Relaxed crystal structures

PrPtBi (F-43m), relaxed in r2SCAN+rVV10:
{"group": "F-43m", "cell": {"a": 6.843}, "sites": [["Pr", "4a", 0, 0, 0], ["Pt", "4c", 0.25, 0.25, 0.25], ["Bi", "4b", 0.5, 0.5, 0.5]]}

BaPtBi (Pnma), relaxed in r2SCAN+rVV10:
{"group": "Pnma", "cell": {"a": 8.268, "b": 4.944, "c": 8.133}, "sites": [["Ba", "4c", 0.0175, 0.25, 0.183], ["Pt", "4c", 0.3122, 0.25, 0.9077], ["Bi", "4c", 0.1706, 0.25, 0.5877]]}
